Relaxed structures from a DFT study of the reaction Si-Si + H2O → Si-OH + H-Si of one molecule with one Si-Si bond in amorphous SiOₓ with x = 1.5 (modelled as Si44O66)

They can include metastable forms, forms that only their symmetry keeps from distorting, and reference structures, such as a clean host or a free molecule. Many lattices were held, and may come from another functional. Learned potentials proposed many of the starting structures, and made any amorphous part.

A cell of the film with the gas or its products, at a minimum along the reaction's path (2 H, 67 O and 44 Si atoms), relaxed in r2SCAN+rVV10:
113
Lattice="12.1691 0.0529 -0.1121 0.053 12.0625 -0.1557 -0.1116 -0.1557 11.8774" pbc="T T T"
Si 7.638 4.636 -0.123
O 2.24 6.088 0.064
O 0.71 0.693 0.182
O 2.809 11.158 0.315
O 3.112 1.669 0.67
O 5.494 7.361 0.713
Si 1.827 7.539 0.677
O 0.217 7.725 0.737
O 8.664 10.954 0.786
Si 2.093 0.476 1.032
Si 11.241 6.656 0.977
O 6.902 0.97 1.231
O 7.632 4.909 1.47
O 12.058 5.364 1.582
Si 7.869 11.913 1.807
O 10.134 7.189 2.025
O 2.404 7.679 2.189
Si 5.422 7.079 2.327
H 9.807 4.221 2.44
O 1.832 0.444 2.636
O 6.896 10.931 2.636
O 8.928 0.626 2.845
O 2.38 5.128 2.825
Si 7.224 5.684 2.862
Si 3.249 6.525 2.998
O 5.675 8.555 3.034
O 8.314 8.707 3.019
Si 0.745 5.106 3.061
Si 9.021 7.23 3.237
O 9.804 4.612 3.328
O 11.031 2.236 3.405
Si 6.956 9.496 3.386
H 9.231 4.03 3.857
O 6.808 4.488 3.943
O 0.479 6.454 3.937
Si 9.898 1.207 3.978
Si 12.103 3.313 4.071
Si 1.725 0.857 4.225
O 1.321 2.427 4.392
O 3.391 6.818 4.591
O 10.699 -0.009 4.696
O 3.178 0.732 4.947
O 8.936 2.048 4.985
O 5.03 2.641 4.955
O 6.986 9.843 4.959
Si 5.997 3.929 5.248
Si 0.226 7.204 5.343
O 0.77 8.748 5.252
Si 10.063 7.143 5.351
Si 0.045 11.949 5.415
O 5.617 0.07 5.501
O 11.541 3.801 5.518
Si 4.529 1.257 5.665
O 5.115 5.16 5.831
O 9.661 5.661 5.965
Si 4.187 6.499 5.98
Si 6.335 10.823 6.08
O 7.083 3.371 6.318
O 5.145 7.775 6.304
O 9.459 8.333 6.309
Si 0.568 9.922 6.368
Si 8.409 2.455 6.471
O 1.081 6.463 6.511
Si 10.546 4.468 6.609
O 11.961 0.932 6.769
O 9.541 3.346 7.185
Si 5.122 9.159 7.235
O 1.953 10.229 7.171
O 4.358 1.455 7.281
O 8.18 1.149 7.372
O 11.639 9.446 7.35
O 9.359 10.755 7.382
Si 2.394 6.513 7.487
Si 10.031 9.273 7.516
Si 7.97 11.631 7.538
O 11.403 5.049 7.833
O 3.071 3.537 8.147
Si 2.98 9.439 8.166
O 1.979 1.108 8.261
O 2.389 7.921 8.34
Si 0.373 1.194 8.354
Si 3.33 1.965 8.424
O 12.067 2.695 8.742
Si 2.306 4.759 8.978
Si 0.05 4.23 9.125
O 7.733 8.046 9.137
Si 6.24 8.692 9.213
O 12.014 0.203 9.344
Si 9.319 8.238 9.469
O 2.998 10.143 9.641
O 9.957 6.786 9.772
Si 7.382 11.385 9.794
O 3.816 1.783 9.96
O 5.304 7.634 10.011
O 6.334 10.118 10.009
O 11.492 4.698 10.392
O 6.579 0.658 10.483
Si 12.037 11.718 10.703
O 9.491 9.155 10.814
O 0.615 10.223 10.803
Si 10.285 5.661 10.903
Si 3.298 5.213 11.041
O 6.496 5.448 10.973
Si 2.201 9.961 11.045
Si 5.242 6.48 11.143
O 10.505 11.589 11.143
O 8.996 4.716 11.151
Si 9.143 10.715 11.164
Si 4.054 2.201 11.528
O 7.176 2.93 11.541
O 2.403 8.465 11.584
O 3.804 3.8 11.714
Si 6.29 1.597 11.774

A cell of the film with the gas or its products, at a minimum along the reaction's path (2 H, 67 O and 44 Si atoms), relaxed in r2SCAN+rVV10:
113
Lattice="12.1691 0.0529 -0.1121 0.053 12.0625 -0.1557 -0.1116 -0.1557 11.8774" pbc="T T T"
O 2.429 6.135 0.002
O 0.802 0.693 0.179
O 2.952 11.23 0.291
O 0.499 7.828 0.547
Si 2.095 7.598 0.607
O 5.732 7.077 0.739
O 8.544 10.881 0.71
O 3.197 1.71 0.827
Si 11.505 6.856 0.935
Si 2.169 0.49 1.065
O 7.015 1.054 1.182
O 7.116 4.448 1.332
O 0.068 5.482 1.691
Si 7.912 11.94 1.747
O 2.628 7.686 2.139
O 10.668 7.68 2.052
H 8.366 6.849 2.285
Si 5.696 6.925 2.368
O 1.834 0.37 2.657
O 9.07 0.6 2.696
O 6.925 11.035 2.663
O 2.539 5.15 2.815
Si 6.993 5.003 2.854
O 6.129 8.407 2.937
Si 0.904 5.158 3.043
Si 3.437 6.537 2.993
Si 9.368 7.653 3.029
O 8.687 9.138 3.099
O 11.019 2.369 3.341
Si 7.154 9.59 3.375
O 8.482 4.901 3.544
O 6.05 3.973 3.718
Si 9.906 1.292 3.872
H 8.648 4.059 3.999
O 0.663 6.451 3.993
Si 0.007 3.287 4.128
Si 1.645 0.777 4.241
O 1.342 2.382 4.359
O 3.475 6.862 4.588
O 10.645 0.125 4.729
O 8.838 2.115 4.785
O 6.983 9.84 4.949
O 2.994 0.466 5.094
Si 10.13 7.204 5.249
O 0.832 8.792 5.239
O 4.601 2.494 5.294
Si 5.656 3.71 5.268
Si 0.292 7.247 5.339
Si 12.14 12.027 5.347
O 11.568 3.862 5.438
O 5.5 -0.024 5.603
Si 4.299 1.02 5.871
O 5.016 5.067 5.88
O 9.746 5.744 5.885
Si 4.18 6.463 6.002
Si 6.333 10.758 6.114
O 6.943 3.257 6.154
O 9.501 8.377 6.21
Si 8.337 2.451 6.3
O 5.211 7.669 6.36
Si 0.585 9.935 6.38
Si 10.538 4.494 6.528
O 1.043 6.529 6.592
O 11.942 0.913 6.852
O 9.442 3.4 6.982
O 8.23 1.122 7.194
O 1.968 10.208 7.197
Si 5.154 9.077 7.25
O 11.668 9.412 7.349
O 9.391 10.731 7.371
O 4.142 1.108 7.491
Si 2.39 6.492 7.525
Si 10.056 9.242 7.48
Si 8.013 11.634 7.486
O 11.347 4.977 7.83
O 2.973 3.363 8.194
Si 3.025 9.411 8.157
O 2.446 7.89 8.406
Si 0.218 1.138 8.493
O 1.814 0.995 8.597
Si 3.199 1.807 8.604
O 11.921 2.659 8.827
Si 2.276 4.665 8.981
O 7.767 7.953 8.999
Si -0.026 4.194 9.16
Si 6.307 8.642 9.198
O 11.756 0.161 9.449
Si 9.325 8.167 9.419
O 3.142 10.186 9.592
Si 7.474 11.393 9.747
O 9.905 6.714 9.822
O 6.514 10.063 9.958
O 3.778 1.722 10.103
O 5.421 7.634 10.101
O 11.448 4.695 10.437
O 6.51 0.541 10.47
O 6.635 5.345 10.783
O 9.458 9.107 10.752
O 0.789 10.241 10.773
Si 12.082 11.656 10.787
Si 3.417 5.172 10.981
Si 10.319 5.706 11.031
Si 2.384 10.021 11.018
Si 5.401 6.369 11.102
O 7.358 2.812 11.196
Si 9.196 10.669 11.165
O 10.631 11.381 11.41
Si 4.12 2.202 11.628
O 9.066 4.815 11.555
O 2.702 8.546 11.566
Si 6.379 1.598 11.688
Si 7.535 4.34 11.683
O 3.879 3.8 11.752

A cell of the film after the reaction (2 H, 67 O and 44 Si atoms), relaxed in r2SCAN+rVV10:
113
Lattice="12.1691 0.0529 -0.1121 0.053 12.0625 -0.1557 -0.1116 -0.1557 11.8774" pbc="T T T"
O 2.441 6.138 -0.012
O 0.786 0.698 0.166
O 2.941 11.238 0.27
O 0.506 7.828 0.51
Si 2.101 7.6 0.591
O 5.696 7.076 0.737
O 8.521 10.852 0.694
O 3.179 1.715 0.821
Si 11.51 6.866 0.91
Si 2.154 0.491 1.052
O 6.984 1.024 1.166
O 7.225 4.46 1.389
O 0.062 5.489 1.67
Si 7.903 11.925 1.728
O 10.695 7.712 2.03
O 2.615 7.68 2.131
H 8.392 6.894 2.206
Si 5.686 6.924 2.367
O 1.823 0.359 2.641
O 9.085 0.586 2.633
O 6.922 11.037 2.666
O 2.53 5.141 2.794
Si 6.997 5.016 2.894
O 6.13 8.409 2.928
Si 0.895 5.141 3.018
Si 3.428 6.529 2.983
Si 9.378 7.678 2.984
O 8.691 9.155 3.1
O 10.986 2.35 3.38
Si 7.151 9.592 3.373
O 8.469 4.92 3.591
O 6.013 4.002 3.723
Si 9.886 1.235 3.859
O 0.653 6.422 3.987
Si -0.007 3.271 4.109
Si 1.641 0.769 4.225
O 1.334 2.373 4.337
H 8.642 5.101 4.532
O 3.465 6.836 4.583
O 10.665 0.045 4.657
O 8.778 1.91 4.819
O 6.98 9.833 4.948
O 2.993 0.458 5.073
Si 10.142 7.219 5.217
O 0.834 8.773 5.22
O 4.584 2.493 5.293
Si 5.643 3.704 5.27
Si 0.302 7.23 5.328
Si 12.138 12.002 5.314
O 11.603 3.888 5.425
O 5.496 -0.024 5.594
O 9.711 5.721 5.794
Si 4.29 1.013 5.86
O 5.017 5.061 5.907
Si 4.179 6.458 6
O 6.939 3.242 6.135
Si 6.332 10.761 6.108
O 9.501 8.357 6.205
Si 8.316 2.402 6.283
O 5.208 7.671 6.343
Si 0.589 9.923 6.357
Si 10.53 4.483 6.483
O 1.041 6.524 6.59
O 11.896 0.886 6.819
O 9.438 3.382 6.899
Si 5.153 9.076 7.241
O 1.971 10.194 7.175
O 8.198 1.144 7.284
O 11.666 9.407 7.325
O 9.385 10.729 7.349
O 4.125 1.093 7.48
Si 2.392 6.491 7.52
Si 10.055 9.243 7.467
Si 8.004 11.63 7.492
O 11.292 5.003 7.799
Si 3.024 9.406 8.145
O 2.969 3.357 8.181
O 2.443 7.887 8.404
O 1.78 1.001 8.548
Si 0.183 1.142 8.453
Si 3.175 1.796 8.585
O 11.889 2.676 8.752
Si 2.265 4.658 8.96
O 7.766 7.966 8.98
Si -0.047 4.208 9.108
Si 6.299 8.637 9.193
O 11.733 0.187 9.438
Si 9.324 8.167 9.405
O 3.135 10.19 9.575
Si 7.459 11.374 9.744
O 9.892 6.71 9.804
O 6.491 10.052 9.972
O 3.735 1.695 10.091
O 5.429 7.609 10.087
O 6.511 0.546 10.446
O 11.46 4.707 10.4
O 9.461 9.099 10.742
O 0.78 10.255 10.745
O 6.65 5.339 10.83
Si 12.067 11.666 10.77
Si 3.414 5.163 10.96
Si 10.324 5.704 11.009
Si 2.373 10.027 11
Si 5.402 6.354 11.101
O 7.342 2.81 11.229
Si 9.186 10.659 11.156
O 10.618 11.379 11.396
O 9.093 4.786 11.529
Si 4.101 2.187 11.608
O 2.701 8.557 11.557
Si 6.361 1.584 11.677
O 3.872 3.788 11.724
Si 7.562 4.332 11.715

A cell of the film with the gas or its products, at a minimum along the reaction's path (2 H, 67 O and 44 Si atoms), relaxed in r2SCAN+rVV10:
113
Lattice="11.9118 0.0779 0.0449 0.0777 11.8658 0.1888 0.0449 0.1892 12.0088" pbc="T T T"
O 3.424 1.698 0.113
Si 9.903 3.245 0.243
O 1.769 11.503 0.203
O 6.149 8.79 0.292
O 6.029 1.214 0.353
O 8.829 4.401 0.703
O 2.903 5.144 0.693
O 1.615 7.427 0.764
O 5 3.593 0.871
Si 7.205 9.868 0.991
Si 8.554 5.946 1.12
O 9.907 6.88 1.163
Si 10.534 8.375 1.489
Si 1.946 10.629 1.573
Si 6.424 11.915 1.632
Si 3.915 4.441 1.724
Si 0.955 8.489 1.799
O 3.567 10.419 1.815
O 0.699 2.821 1.906
Si 11.002 2.669 2.165
O 7.572 0.629 2.392
O 4.717 5.511 2.624
O 7.832 6.059 2.573
O 3.082 3.548 2.778
O 9.713 9.034 2.753
Si 4.569 11.231 2.84
O 1.423 11.526 2.841
O 10.837 1.236 2.935
Si 8.095 9.223 3.095
O 3.727 0.686 3.211
Si 1.685 2.882 3.218
O 10.502 3.852 3.192
O 1.443 8.154 3.329
Si 2.148 0.654 3.704
Si 7.515 7.085 3.808
Si 8.038 0.203 3.9
O 4.846 10.237 4.123
Si 4.702 5.976 4.176
O 7.899 10.438 4.211
O 5.976 6.968 4.307
Si 10.213 0.803 4.393
O 0.938 3.8 4.361
O 3.285 6.668 4.515
Si 11.264 4.242 4.594
Si 2.363 7.996 4.662
O 11.044 5.83 4.784
O 7.071 1.064 4.935
O 8.491 6.66 5.04
O 4.885 4.767 5.218
Si 3.847 9.684 5.318
O 11.155 11.467 5.28
Si 9.978 6.703 5.636
O 8.492 3.156 5.744
O 10.576 8.215 5.679
Si 10.078 2.685 5.82
O 3.877 2.451 5.936
O 1.327 7.874 5.926
Si 7.091 2.357 5.982
Si 2.382 11.462 5.969
H 6.261 11.659 6.038
Si 5.105 3.507 6.185
O 4.769 8.943 6.451
Si 0.172 10.879 6.498
Si 11.883 8.627 6.592
H 7.074 10.522 6.674
O 6.331 11.121 6.841
Si 3.094 1.414 6.926
O 9.95 6.116 7.149
O 10.46 2.227 7.337
O 7.017 1.866 7.527
O 1.857 2.24 7.608
O 5.111 3.927 7.768
O 11.546 11.661 7.925
Si 5.26 9.012 7.995
O 8.88 0.216 8.116
O 4.161 0.994 8.084
O 11.602 7.961 8.066
Si 10.379 0.877 8.239
O 6.882 9.082 8.276
Si 10.359 6.978 8.467
Si 7.523 0.927 8.723
O 4.742 7.631 8.67
O 4.496 10.217 8.758
O 9.073 7.819 8.914
Si 1.769 2.886 9.092
O 0.498 3.865 9.192
Si 4.652 3.968 9.315
Si 4.792 11.712 9.273
O 3.048 3.83 9.378
Si 7.92 8.769 9.517
O 6.385 11.905 9.512
O 10.773 5.979 9.642
O 10.634 1.346 9.769
O 5.091 5.373 9.947
O 8.06 1.812 9.986
Si 4.798 6.947 10.143
O 8.705 10.088 10.122
O 1.74 1.658 10.151
O 5.251 2.84 10.337
Si 11.868 5.019 10.318
O 3.933 11.852 10.636
Si 9.418 1.582 10.857
O 1.132 5.842 10.884
O 3.37 7.188 10.863
Si 2.675 0.828 11.173
Si 6.656 7.801 11.239
O 11.158 4.2 11.491
Si 9.092 10.438 11.677
Si 2.271 6.49 11.81
Si 4.972 2.49 11.907
O 9.439 12.025 11.857
O 7.577 6.704 12.013
O 10.352 9.514 12.167

A cell of the film with the gas or its products, at a minimum along the reaction's path (2 H, 67 O and 44 Si atoms), relaxed in r2SCAN+rVV10:
113
Lattice="11.9118 0.0779 0.0449 0.0777 11.8658 0.1888 0.0449 0.1892 12.0088" pbc="T T T"
O 3.5 1.584 0.037
O 6.101 1.185 0.308
Si 10.018 3.275 0.275
O 6.339 8.833 0.308
O 10.507 9.343 0.283
O 8.921 4.405 0.723
O 2.966 5.09 0.683
O 5.03 3.525 0.87
O 1.858 7.439 0.89
Si 8.69 5.96 1.124
Si 7.401 9.881 1.055
O 10.056 6.869 1.223
Si 1.885 10.633 1.439
O 3.511 10.367 1.544
Si 10.679 8.352 1.601
Si 6.445 11.89 1.605
Si 3.965 4.393 1.732
Si 1.104 8.49 1.873
O 0.767 2.671 1.952
Si 11.06 2.6 2.201
O 7.254 0.685 2.639
O 4.74 5.484 2.634
O 7.932 6.051 2.551
Si 4.602 10.97 2.583
O 3.143 3.468 2.772
O 9.835 9.011 2.848
O 1.442 11.486 2.765
O 10.782 1.165 2.941
Si 1.788 2.733 3.235
O 10.614 3.801 3.233
Si 8.204 9.199 3.168
O 3.809 0.288 3.286
O 1.73 8.404 3.392
O 5.103 9.782 3.626
Si 2.214 0.489 3.678
Si 7.674 7.032 3.83
Si 7.885 0.171 4.059
Si 4.8 5.976 4.179
O 6.152 6.841 4.337
O 7.918 10.392 4.276
Si 10.063 0.775 4.371
O 1.021 3.565 4.433
O 3.486 6.834 4.547
Si 11.368 4.106 4.66
Si 2.649 8.22 4.737
O 11.258 5.695 4.903
O 8.709 6.571 5
H 4.828 11.89 5.149
O 4.868 4.742 5.203
Si 4.536 9.652 5.186
O 7.05 0.908 5.273
O 10.806 11.338 5.303
O 10.811 8.114 5.622
Si 10.17 6.626 5.66
O 3.865 2.418 5.839
Si 10.054 2.612 5.835
O 8.47 3.1 5.835
O 4.768 11.168 5.793
O 1.585 8.083 5.971
Si 7.063 2.317 6.137
Si 1.986 11.691 6.083
Si 5.068 3.487 6.177
O 5.344 8.81 6.344
Si 0.129 8.57 6.529
Si 11.808 10.968 6.547
H 2.634 10.458 6.59
Si 2.993 1.556 6.921
O 10.061 6.139 7.208
O 10.486 2.113 7.327
O 1.95 2.582 7.631
O 6.96 2.037 7.74
O 4.945 3.925 7.752
Si 5.518 9.026 7.947
O 4.061 1.024 8.03
O 11.79 7.945 8.04
O 11.26 11.457 8.011
O 8.721 0.283 8.185
Si 10.257 0.823 8.284
O 7.067 9.327 8.36
Si 10.49 7.058 8.482
O 4.588 10.247 8.475
O 4.971 7.695 8.691
O 9.248 7.999 8.845
Si 7.438 1.014 8.881
Si 1.82 3.075 9.161
Si 4.7 11.699 9.155
O 0.539 4.034 9.26
Si 4.684 4.021 9.341
Si 8.122 8.913 9.548
O 6.27 11.946 9.497
O 3.086 3.988 9.59
O 10.813 6.123 9.745
O 10.589 1.343 9.778
O 5.282 5.402 9.9
O 1.757 1.757 10.108
O 8.026 1.744 10.207
Si 4.986 6.974 10.155
O 8.932 10.181 10.226
O 5.292 2.847 10.311
Si 11.924 5.168 10.409
O 3.768 11.725 10.478
O 3.548 7.159 10.889
Si 9.472 1.588 10.954
O 1.186 6.01 10.955
Si 2.641 0.816 11.082
Si 6.85 7.864 11.234
O 11.265 4.29 11.574
Si 9.304 10.473 11.797
Si 5.023 2.446 11.873
Si 2.416 6.52 11.853
O 7.774 6.754 11.985
O 9.624 12.067 12.021
O 1.707 11.753 12.126

A cell of the film after the reaction (2 H, 67 O and 44 Si atoms), relaxed in r2SCAN+rVV10:
113
Lattice="11.9118 0.0779 0.0449 0.0777 11.8658 0.1888 0.0449 0.1892 12.0088" pbc="T T T"
O 3.506 1.576 0.041
O 6.114 1.194 0.305
Si 10.016 3.278 0.262
O 6.33 8.847 0.294
O 10.511 9.357 0.28
O 8.924 4.417 0.698
O 2.982 5.102 0.655
O 5.022 3.518 0.883
O 1.862 7.443 0.886
Si 7.395 9.886 1.047
Si 8.698 5.966 1.12
O 10.063 6.877 1.211
Si 1.898 10.636 1.456
Si 10.687 8.359 1.593
O 3.523 10.368 1.57
Si 6.451 11.897 1.602
Si 3.953 4.4 1.727
Si 1.111 8.496 1.871
O 0.738 2.667 1.953
Si 11.033 2.593 2.195
O 7.292 0.685 2.62
O 4.733 5.487 2.63
O 7.96 6.041 2.559
Si 4.605 11.011 2.602
O 3.102 3.503 2.765
O 9.838 9.014 2.84
O 1.438 11.491 2.775
O 10.747 1.154 2.926
O 3.802 0.354 3.237
Si 1.762 2.742 3.235
O 10.576 3.789 3.23
Si 8.206 9.192 3.154
O 1.733 8.4 3.394
Si 2.225 0.507 3.671
O 5.115 9.839 3.663
Si 7.677 7.032 3.826
Si 7.887 0.159 4.048
Si 4.802 5.981 4.174
O 6.151 6.853 4.315
O 7.921 10.383 4.268
Si 10.066 0.763 4.374
O 0.985 3.567 4.432
O 3.493 6.842 4.553
Si 11.332 4.104 4.653
Si 2.649 8.223 4.739
O 11.225 5.692 4.894
O 8.689 6.585 5.021
O 4.887 4.75 5.202
Si 4.517 9.678 5.205
O 6.97 0.846 5.255
O 10.815 11.32 5.285
H 5.398 11.757 5.501
O 10.812 8.112 5.628
Si 10.156 6.63 5.668
Si 10.034 2.599 5.827
O 8.432 3.032 5.785
O 4.655 11.21 5.815
O 3.824 2.456 5.854
O 1.587 8.08 5.973
Si 7.02 2.279 6.117
Si 2.005 11.679 6.064
Si 5.052 3.492 6.177
O 5.366 8.825 6.333
Si 0.131 8.567 6.533
Si 11.822 10.966 6.533
H 2.636 10.438 6.581
Si 2.984 1.544 6.918
O 10.059 6.138 7.214
O 10.446 2.124 7.331
O 1.921 2.54 7.644
O 6.937 1.993 7.717
O 4.971 3.933 7.755
Si 5.528 9.024 7.941
O 4.069 1.016 8.018
O 11.796 7.936 8.042
O 11.263 11.47 7.988
O 8.715 0.266 8.179
Si 10.247 0.818 8.274
O 7.075 9.333 8.355
Si 10.492 7.056 8.488
O 4.591 10.234 8.485
O 4.989 7.684 8.674
O 9.255 8.006 8.848
Si 7.432 0.996 8.875
Si 1.809 3.064 9.163
Si 4.693 11.693 9.155
O 0.535 4.035 9.258
Si 4.683 4.021 9.341
Si 8.126 8.917 9.547
O 6.263 11.937 9.508
O 3.083 3.978 9.566
O 10.586 1.33 9.77
O 10.809 6.121 9.751
O 5.268 5.403 9.911
O 1.745 1.764 10.133
Si 4.985 6.979 10.147
O 8.025 1.748 10.186
O 8.932 10.187 10.226
O 5.289 2.85 10.315
Si 11.927 5.169 10.411
O 3.753 11.725 10.47
Si 9.468 1.593 10.941
O 1.189 6.018 10.944
O 3.543 7.183 10.871
Si 2.637 0.815 11.09
Si 6.847 7.871 11.23
O 11.278 4.29 11.581
Si 2.419 6.534 11.839
Si 9.303 10.48 11.796
Si 5.024 2.446 11.877
O 7.767 6.771 11.999
O 9.613 12.078 12.018
O 1.713 11.747 12.137

A cell of the film with the gas or its products, at a minimum along the reaction's path (2 H, 67 O and 44 Si atoms), relaxed in r2SCAN+rVV10:
113
Lattice="12.1691 0.0529 -0.1121 0.053 12.0625 -0.1557 -0.1116 -0.1557 11.8774" pbc="T T T"
Si 7.64 4.57 -0.094
O 2.287 6.055 0.131
O 0.721 0.642 0.159
O 2.832 11.121 0.291
O 3.118 1.634 0.67
O 5.551 7.31 0.718
Si 1.857 7.519 0.69
O 0.252 7.711 0.818
O 8.721 10.938 0.789
Si 2.104 0.433 1.012
Si 11.294 6.605 0.965
O 6.877 0.9 1.191
O 7.585 4.809 1.501
O 12.112 5.318 1.573
Si 7.889 11.897 1.784
O 10.167 7.088 2.025
O 2.476 7.676 2.189
Si 5.479 7.044 2.336
O 1.843 0.382 2.615
O 6.944 10.893 2.62
O 8.919 0.665 2.799
O 2.42 5.11 2.848
Si 7.26 5.599 2.893
Si 3.3 6.505 2.994
O 5.696 8.532 3.034
O 8.316 8.627 2.987
Si 0.785 5.092 3.058
Si 9.064 7.183 3.228
O 10.878 2.415 3.43
Si 6.985 9.462 3.372
O 0.501 6.449 3.922
Si 9.856 1.25 3.957
O 6.823 4.445 3.989
Si 12.098 3.316 4.069
Si 1.739 0.799 4.201
O 1.263 2.354 4.337
O 10.758 0.035 4.566
O 3.443 6.801 4.587
O 3.193 0.723 4.923
O 7.045 9.827 4.941
O 5.038 2.618 4.964
O 8.857 1.874 5.06
O 0.803 8.739 5.246
Si 6.016 3.888 5.287
Si 10.099 7.146 5.344
Si 0.261 7.195 5.332
Si 0.045 11.925 5.37
O 5.631 0.041 5.496
O 11.594 3.844 5.521
Si 4.541 1.229 5.662
O 5.144 5.131 5.863
O 9.68 5.652 5.912
Si 4.234 6.479 5.976
Si 6.395 10.813 6.06
O 5.188 7.759 6.299
O 9.486 8.322 6.312
O 7.071 3.314 6.377
Si 0.574 9.91 6.359
Si 8.405 2.405 6.516
O 1.11 6.454 6.501
Si 10.551 4.468 6.593
O 11.94 0.9 6.723
O 9.557 3.332 7.144
Si 5.174 9.152 7.215
O 1.962 10.244 7.156
O 4.364 1.426 7.276
O 11.674 9.399 7.362
O 9.402 10.735 7.408
O 8.207 1.146 7.502
Si 2.441 6.477 7.458
Si 10.059 9.246 7.534
Si 8.004 11.608 7.561
O 11.377 5.072 7.833
Si 3.034 9.466 8.113
O 1.971 1.117 8.183
O 3.118 3.526 8.202
Si 0.367 1.188 8.298
O 2.469 7.929 8.262
Si 3.333 1.941 8.416
O 12.049 2.692 8.646
Si 2.289 4.755 8.977
H 11.893 7.039 9.021
Si 0.04 4.215 9.103
O 7.734 8.032 9.095
Si 6.235 8.657 9.217
O 12.04 0.202 9.309
H 1.112 7.611 9.391
Si 9.309 8.184 9.476
O 3.043 10.109 9.616
O 0.485 6.947 9.732
O 9.895 6.707 9.773
Si 7.378 11.327 9.8
O 3.784 1.683 9.951
O 5.324 7.574 10.008
O 6.328 10.066 10.039
O 6.571 0.611 10.449
O 11.425 4.568 10.368
O 0.655 10.197 10.735
Si 12.062 11.685 10.655
O 9.479 9.095 10.823
Si 10.295 5.596 10.912
Si 3.292 5.192 11.042
O 6.506 5.381 10.983
Si 2.234 9.93 11.017
O 10.528 11.522 11.075
O 9.001 4.691 11.229
Si 5.264 6.425 11.15
Si 9.158 10.668 11.155
Si 4.047 2.152 11.501
O 7.188 2.87 11.519
O 2.414 8.43 11.557
Si 6.285 1.55 11.742
O 3.789 3.75 11.658

A cell of the film with the gas or its products, at a minimum along the reaction's path (2 H, 67 O and 44 Si atoms), relaxed in r2SCAN+rVV10:
113
Lattice="12.1691 0.0529 -0.1121 0.053 12.0625 -0.1557 -0.1116 -0.1557 11.8774" pbc="T T T"
O 3.88 3.987 -0.047
Si 7.456 4.615 0.021
O 0.665 0.711 0.223
O 2.789 11.188 0.249
Si 1.811 7.58 0.534
O 0.204 7.764 0.609
O 3.078 1.686 0.707
O 5.801 7.476 0.796
O 8.628 10.919 0.777
Si 11.279 6.663 0.897
Si 2.068 0.476 1.033
O 6.883 0.964 1.202
O 12.14 5.435 1.548
O 7.103 4.728 1.587
Si 7.86 11.92 1.779
O 10.177 7.206 1.959
O 2.419 7.669 2.03
Si 5.492 7.165 2.385
O 1.828 0.376 2.638
O 6.902 10.952 2.639
O 8.936 0.644 2.772
O 2.425 5.149 2.768
Si 3.285 6.559 2.877
Si 0.795 5.132 3.036
Si 7.169 5.628 2.955
O 8.242 8.644 2.983
O 5.623 8.64 3.115
Si 9.051 7.221 3.153
O 10.804 2.462 3.398
Si 6.952 9.531 3.407
Si 9.789 1.301 3.954
Si 12.045 3.351 4.012
O 0.545 6.437 3.979
O 6.816 4.515 4.109
Si 1.684 0.817 4.216
O 1.191 2.371 4.301
O 3.433 6.928 4.45
O 10.692 0.138 4.654
O 3.122 0.767 4.968
O 8.71 1.933 4.984
O 4.942 2.68 5.02
O 7.057 9.923 4.966
Si 5.921 3.953 5.342
Si 10.062 7.138 5.293
O 0.752 8.684 5.34
Si 12.167 12.017 5.301
O 11.521 3.916 5.444
Si 0.251 7.122 5.418
O 5.572 0.108 5.528
Si 4.466 1.278 5.711
O 5.01 5.212 5.811
O 9.521 5.643 5.759
Si 4.183 6.631 5.868
Si 6.34 10.872 6.081
O 5.222 7.846 6.195
O 9.471 8.313 6.273
O 6.958 3.341 6.439
Si 0.505 9.916 6.383
Si 8.297 2.424 6.472
Si 10.415 4.498 6.472
O 1.106 6.365 6.59
O 11.969 0.945 6.775
O 9.492 3.326 7.056
O 1.898 10.285 7.149
Si 5.113 9.188 7.182
O 4.27 1.442 7.328
Si 2.498 6.582 7.44
O 11.602 9.45 7.394
O 9.313 10.712 7.405
O 8.176 1.159 7.457
Si 9.995 9.231 7.522
Si 7.952 11.635 7.567
O 11.146 5.166 7.732
Si 2.967 9.485 8.091
O 2.879 3.496 8.193
O 2.37 7.976 8.309
O 1.927 1.048 8.394
Si 0.336 1.31 8.351
Si 3.253 1.957 8.486
H 4.87 5.001 8.518
O 0.038 2.861 8.625
Si 3.39 4.948 8.791
Si 11.825 4.397 8.972
O 7.649 8.068 9.063
Si 6.162 8.713 9.207
O 11.817 0.507 9.418
O 0.921 5.26 9.49
Si 9.224 8.189 9.458
O 3.064 10.2 9.562
O 9.728 6.699 9.831
Si 7.342 11.386 9.8
O 3.8 1.854 10.007
O 6.288 10.128 10.01
O 5.27 7.674 10.082
O 10.843 4.352 10.248
H 1.073 5.521 10.419
O 6.519 0.655 10.468
O 0.647 10.375 10.597
Si 11.99 11.814 10.683
O 9.417 9.125 10.786
Si 2.203 10.041 10.929
O 6.453 5.445 10.977
Si 10.098 5.601 10.972
Si 3.443 5.268 11.105
Si 9.11 10.69 11.157
O 10.495 11.521 11.167
Si 5.316 6.579 11.276
O 7.166 2.922 11.475
O 2.354 8.53 11.455
Si 4.028 2.238 11.584
O 8.856 4.917 11.712
O 2.066 5.961 11.746
Si 6.263 1.603 11.758
